Relaxed surfaces of Zn2TaN3 (Cmc21)

Miller indices refer to the conventional cell with roughly a = 9.7 Å, b = 5.7 Å, c = 5.4 Å. A slab's termination, or an adsorbate's site, needn't be the most stable one. Unless it was free, the lattice is the bulk crystal's, which may come from another functional.

A (100) slab (18 N, 6 Ta and 12 Zn atoms), relaxed in r2SCAN+rVV10:
36
Lattice="5.3631 0 0 0 5.7167 0 0 0 28.0179" pbc="T T F"
N 4.694 0.982 7.581
N 2.013 4.735 7.581
Zn 2.809 0.753 7.724
Zn 0.127 4.964 7.724
N 1.924 1.941 9.104
Ta 5.305 1.911 9.099
Ta 2.624 3.805 9.099
N 4.605 3.776 9.104
N 4.708 0.993 10.681
N 2.027 4.724 10.681
Zn 2.69 0.898 10.824
Zn 0.008 4.819 10.824
Zn 0.006 1.943 12.322
Zn 2.688 3.774 12.322
N 2.028 1.881 12.446
N 4.709 3.836 12.446
N 4.618 0.888 14.009
Ta 2.638 0.968 14.009
Ta 5.319 4.748 14.009
N 1.936 4.829 14.009
N 2.028 1.881 15.572
N 4.709 3.836 15.572
Zn 0.006 1.943 15.696
Zn 2.688 3.774 15.696
Zn 2.69 0.898 17.194
Zn 0.008 4.819 17.194
N 4.708 0.993 17.337
N 2.027 4.724 17.337
N 1.924 1.941 18.914
Ta 5.305 1.911 18.918
Ta 2.624 3.805 18.918
N 4.605 3.776 18.914
Zn 2.809 0.753 20.294
Zn 0.127 4.964 20.294
N 4.694 0.982 20.437
N 2.013 4.735 20.437
